Relaxed point defects in TlAl3RbCs3S8 (Cc)

Each is one defect in a periodic cell, named by the atoms that it adds and removes. Nearby atoms may have rearranged, and its site needn't be the most stable one. Unless it was free, the lattice is the bulk crystal's, which may come from another functional.

Be in place of one Al atom (Al11BeCs12Rb4S32Tl4, charge -1), loosely relaxed in r2SCAN:
64
Lattice="10.8141 0 0.0084 0 10.8168 0 -2.6566 0 15.8902" pbc="T T T"
S 10.153 2.056 1.349
S 1.917 4.863 1.424
S 4.712 7.492 1.366
S 7.325 10.277 1.432
Cs 2.027 10.198 1.632
Cs 7.493 4.729 1.678
Rb 4.898 1.927 1.829
Rb 10.273 7.297 1.833
Al 8.783 0.768 2.713
Al 0.617 3.417 2.719
Al 3.373 6.143 2.681
Al 6.053 8.823 2.692
S 2.143 2.153 3.796
S 4.621 4.664 3.798
S 7.534 7.58 3.812
S 10.046 10.058 3.788
S 7.593 2.097 4.033
S 10.099 4.602 4.046
S 2.111 7.458 4.006
S 4.742 10.085 4.022
Be 8.867 3.315 5.229
Tl 0.623 0.756 5.275
Tl 6.175 6.018 5.29
Al 3.453 8.738 5.291
Cs 4.839 2.075 6.208
Cs -0.694 7.355 6.202
Cs 1.983 4.68 6.298
Cs 7.519 10.22 6.308
S 7.68 4.501 6.607
S -0.845 2.206 6.703
S 2.172 10.008 6.663
S 4.658 7.52 6.765
S 3.412 3.349 9.321
S 8.817 8.755 9.326
S 5.997 0.538 9.354
S 0.598 5.955 9.352
Cs 0.689 0.659 9.491
Cs 6.145 6.019 9.498
Rb 8.938 3.48 9.648
Rb 3.526 8.891 9.659
Al 4.734 1.986 10.627
Al 2.049 4.682 10.62
Al -0.669 7.399 10.623
Al 7.45 10.086 10.623
S 3.28 6.189 11.744
S 8.674 0.779 11.752
S 6.242 3.21 11.762
S 0.836 8.627 11.754
S 0.785 3.367 11.944
S 6.191 8.766 11.945
S 3.416 0.73 11.953
S -1.983 6.138 11.951
Tl 4.787 4.733 13.146
Tl -0.623 10.146 13.139
Al 2.132 2.083 13.223
Al 7.538 7.486 13.228
Cs -1.962 3.39 14.238
Cs 3.444 8.797 14.24
Cs 6.134 0.663 14.326
Cs 0.732 6.075 14.319
S 0.856 0.816 14.606
S 6.262 6.22 14.613
S 3.337 3.299 14.701
S -2.069 8.703 14.694

Be in place of one Al atom (Al11BeCs12Rb4S32Tl4, charge +1), loosely relaxed in r2SCAN:
64
Lattice="10.8141 0 0.0084 0 10.8168 0 -2.6566 0 15.8902" pbc="T T T"
S 1.99 4.838 1.424
S 4.754 7.437 1.413
S 7.112 10.297 1.444
S -0.144 1.818 1.522
Cs 2.345 10.036 1.477
Cs 7.396 4.856 1.614
Rb 4.745 2.045 1.708
Rb 10.261 7.374 1.712
Al 3.385 6.15 2.708
Al 5.984 8.842 2.745
S 10.187 0.244 2.798
Be 8.119 0.623 2.76
Al 0.873 3.476 2.833
S 7.36 2.055 3.885
S 4.637 4.7 3.867
S 7.601 7.718 3.854
S 2.325 2.29 4.039
S -0.666 4.6 3.993
S 2.03 7.438 3.962
S 4.67 10.082 4.091
Tl 0.73 0.776 5.186
Al 8.773 3.245 5.179
Tl 6.148 6.159 5.255
Al 3.361 8.703 5.27
Cs 4.872 2.092 6.359
Cs 2.135 4.833 6.448
Cs -0.725 7.286 6.354
Cs 7.347 10.08 6.448
S 7.603 4.564 6.631
S 1.909 9.855 6.587
S -0.973 1.914 6.655
S 4.589 7.537 6.777
S 3.419 3.325 9.349
S 8.804 8.724 9.35
S 5.993 0.509 9.382
S 0.587 5.924 9.373
Cs 0.699 0.624 9.566
Cs 6.127 6.024 9.582
Rb 8.946 3.453 9.707
Rb 3.527 8.883 9.741
Al 2.055 4.663 10.644
Al 4.744 1.966 10.661
Al -0.677 7.372 10.651
Al 7.444 10.056 10.659
S 8.671 0.757 11.767
S 6.258 3.185 11.783
S 3.283 6.173 11.763
S 0.836 8.6 11.764
S 3.435 0.701 11.977
S 0.794 3.344 11.955
S -1.981 6.104 11.974
S 6.189 8.749 11.991
Tl 4.799 4.715 13.149
Tl -0.619 10.124 13.136
Al 2.154 2.068 13.227
Al 7.549 7.46 13.25
Cs -1.932 3.342 14.174
Cs 3.436 8.778 14.226
Cs 0.753 6.055 14.289
Cs 6.153 0.636 14.382
S 0.855 0.81 14.588
S 6.289 6.177 14.635
S 3.361 3.281 14.711
S -2.051 8.685 14.709

Be in place of one Al atom (Al11BeCs12Rb4S32Tl4, atomic moments summing to 0.6 μB), loosely relaxed in r2SCAN:
64
Lattice="10.8141 0 0.0084 0 10.8168 0 -2.6566 0 15.8902" pbc="T T T"
S 4.747 7.445 1.4
S 7.395 10.237 1.436
S 1.835 4.925 1.452
S 10.37 1.99 1.574
Cs 7.44 4.777 1.632
Cs 2.108 10.011 1.557
Rb 4.864 1.906 1.728
Rb 10.235 7.338 1.776
Al 8.838 0.68 2.743
Be 0.586 3.67 2.68
Al 3.318 6.122 2.678
Al 6.077 8.805 2.696
S 1.843 2.142 3.378
S 4.54 4.588 3.806
S -0.652 4.712 3.945
S 7.529 7.553 3.854
S 10.03 9.984 3.887
S 7.551 2.036 3.986
S 2.12 7.471 4.04
S 4.768 10.105 3.99
Tl 0.723 0.707 5.177
Al 8.909 3.367 5.215
Tl 6.057 6.034 5.23
Al 3.478 8.767 5.271
Cs 4.813 2.033 6.274
Cs 2.008 4.69 6.291
Cs -0.662 7.379 6.258
Cs 7.472 10.138 6.358
S 2.267 10.116 6.641
S -0.693 2.173 6.715
S 7.589 4.555 6.651
S 4.652 7.539 6.763
S 3.418 3.338 9.325
S 8.827 8.743 9.337
S 6.012 0.535 9.358
S 0.598 5.931 9.352
Cs 0.722 0.637 9.551
Cs 6.13 6.031 9.56
Rb 8.952 3.472 9.707
Rb 3.54 8.886 9.7
Al 4.748 1.983 10.637
Al 2.051 4.667 10.63
Al -0.664 7.378 10.635
Al 7.462 10.079 10.633
S 8.686 0.773 11.76
S 6.258 3.198 11.774
S 3.275 6.176 11.757
S 0.846 8.602 11.761
S 6.194 8.763 11.95
S 3.44 0.715 11.961
S 0.794 3.351 11.961
S -1.979 6.116 11.959
Tl 4.791 4.719 13.141
Tl -0.616 10.123 13.13
Al 2.149 2.064 13.228
Al 7.54 7.471 13.223
Cs 3.453 8.774 14.23
Cs 6.18 0.656 14.335
Cs -1.936 3.372 14.298
Cs 0.729 6.066 14.339
S 0.872 0.783 14.601
S 6.262 6.207 14.61
S 3.363 3.273 14.708
S -2.077 8.698 14.685
